Relaxed structures from a DFT study of a free-standing (001) film of 4 cation layers cut from monoclinic (P21/c) Hf0.5Zr0.5O2; Hf and Zr in alternate planes, with 2 × (O replaced by 2 F) on each face per 27 Å² cell

They can include metastable forms, forms that only their symmetry keeps from distorting, and reference structures, such as a clean host or a free molecule. Many lattices were held, and may come from another functional. Learned potentials proposed many of the starting structures, and made any amorphous part.

A film (8 F, 4 Hf, 12 O and 4 Zr atoms), relaxed in r2SCAN+rVV10:
28
Lattice="5.1087 0 0 0 5.2076 0 0 0 26" pbc="T T F"
F 2.378 0.707 7.013
F 4.069 3.839 7.882
F 4.687 1.288 8.006
Hf 3.032 0.278 8.734
F 1.319 4.357 8.772
Zr 0.082 2.797 9.336
O 1.847 1.764 9.539
O 3.623 3.989 10.305
O 4.141 1.305 10.454
O 0.818 3.439 11.222
Hf 2.57 2.407 11.454
Zr 4.763 5.012 11.897
O 1.404 0.859 12.144
O 3.17 3.88 12.895
O 3.687 1.368 13.054
O 0.375 4.399 13.827
Hf 2.131 0.231 14.057
Zr 4.319 2.835 14.5
O 0.963 1.789 14.736
O 2.715 3.935 15.493
O 3.24 1.239 15.646
O 5.034 3.463 16.443
Hf 1.702 2.439 16.601
F 0.482 0.897 17.185
Zr 3.855 4.96 17.243
F 2.175 3.927 17.948
F 2.802 1.444 18.064
F 4.477 4.592 18.987
